Relaxed crystal structures

TiOsIrAl (F-43m), relaxed in r2SCAN:
{"group": "F-43m", "cell": {"a": 6.078}, "sites": [["Ti", "4b", 0.5, 0.5, 0.5], ["Al", "4a", 0, 0, 0], ["Os", "4c", 0.25, 0.25, 0.25], ["Ir", "4d", 0.75, 0.75, 0.75]]}

TiFeIrAl (F-43m), relaxed in r2SCAN:
{"group": "F-43m", "cell": {"a": 5.946}, "sites": [["Ti", "4b", 0.5, 0.5, 0.5], ["Al", "4a", 0, 0, 0], ["Fe", "4c", 0.25, 0.25, 0.25], ["Ir", "4d", 0.75, 0.75, 0.75]]}

Ti3Re6Al (Amm2), relaxed in PBEsol:
{"group": "Amm2", "cell": {"a": 4.324, "b": 4.323, "c": 15.586}, "sites": [["Re", "2a", 0, 0, 0], ["Re", "2b", 0.5, 0, 0.4996], ["Al", "2b", 0.5, 0, 0.0984], ["Ti", "2a", 0, 0, 0.5984], ["Re", "2a", 0, 0, 0.2058], ["Re", "2b", 0.5, 0, 0.7062], ["Re", "2b", 0.5, 0, 0.2996], ["Re", "2a", 0, 0, 0.8004], ["Ti", "2a", 0, 0, 0.4054], ["Ti", "2b", 0.5, 0, 0.9066]]}

Ti2Pt2AlSb (I-42d), relaxed in PBEsol:
{"group": "I-42d", "cell": {"a": 6.06, "c": 12.108}, "sites": [["Al", "4a", 0, 0, 0], ["Sb", "4b", 0, 0, 0.5], ["Ti", "8c", 0, 0, 0.2452], ["Pt", "8d", 0.2365, 0.25, 0.125]]}

Ti4OsIr6Al4 (P-43m), relaxed in r2SCAN:
{"group": "P-43m", "cell": {"a": 6.047}, "sites": [["Os", "1b", 0.5, 0.5, 0.5], ["Ir", "3c", 0, 0.5, 0.5], ["Ir", "3d", 0.5, 0, 0], ["Ti", "4e", 0.2411, 0.2411, 0.2411], ["Al", "4e", 0.7548, 0.7548, 0.7548]]}

TiRuRhAl (F-43m), relaxed in r2SCAN:
{"group": "F-43m", "cell": {"a": 6.048}, "sites": [["Ti", "4b", 0.5, 0.5, 0.5], ["Al", "4a", 0, 0, 0], ["Ru", "4c", 0.25, 0.25, 0.25], ["Rh", "4d", 0.75, 0.75, 0.75]]}

TiCoRuAl (F-43m), relaxed in PBEsol:
{"group": "F-43m", "cell": {"a": 5.893}, "sites": [["Ti", "4b", 0.5, 0.5, 0.5], ["Al", "4a", 0, 0, 0], ["Ru", "4c", 0.25, 0.25, 0.25], ["Co", "4d", 0.75, 0.75, 0.75]]}

TiCoRuAl (F-43m), relaxed in r2SCAN:
{"group": "F-43m", "cell": {"a": 5.917}, "sites": [["Ti", "4b", 0.5, 0.5, 0.5], ["Al", "4a", 0, 0, 0], ["Ru", "4c", 0.25, 0.25, 0.25], ["Co", "4d", 0.75, 0.75, 0.75]]}

Ti2CoRu2IrAl2 (R3m), relaxed in PBEsol:
{"group": "R3m", "cell": {"a": 4.221, "c": 20.676}, "sites": [["Al", "3a", 0, 0, 0.001], ["Ru", "3a", 0, 0, 0.1233], ["Ti", "3a", 0, 0, 0.2516], ["Co", "3a", 0, 0, 0.3739], ["Al", "3a", 0, 0, 0.4968], ["Ru", "3a", 0, 0, 0.6249], ["Ti", "3a", 0, 0, 0.7472], ["Ir", "3a", 0, 0, 0.8743]]}

Ti2CoRu2IrAl2 (R3m), relaxed in r2SCAN:
{"group": "R3m", "cell": {"a": 4.237, "c": 20.765}, "sites": [["Al", "3a", 0, 0, 0.001], ["Ru", "3a", 0, 0, 0.1232], ["Ti", "3a", 0, 0, 0.2516], ["Co", "3a", 0, 0, 0.374], ["Al", "3a", 0, 0, 0.4972], ["Ru", "3a", 0, 0, 0.6254], ["Ti", "3a", 0, 0, 0.7474], ["Ir", "3a", 0, 0, 0.8745]]}

Os2TiAl (P4/mmm), relaxed in r2SCAN:
{"group": "P4/mmm", "cell": {"a": 3.054, "c": 6.038}, "sites": [["Al", "1a", 0, 0, 0], ["Ti", "1b", 0, 0, 0.5], ["Os", "2h", 0.5, 0.5, 0.2464]]}

Os2TiAl (P63/mmc), relaxed in r2SCAN:
{"group": "P6_3/mmc", "cell": {"a": 4.206, "c": 8.167}, "sites": [["Al", "2a", 0, 0, 0], ["Ti", "2c", "1/3", "2/3", 0.25], ["Os", "4f", "1/3", "2/3", 0.6032]]}

Os2TiAl (P4/mmm), relaxed in r2SCAN:
{"group": "P4/mmm", "cell": {"a": 4.283, "c": 3.061}, "sites": [["Al", "1a", 0, 0, 0], ["Ti", "1c", 0.5, 0.5, 0], ["Os", "2e", 0, 0.5, 0.5]]}
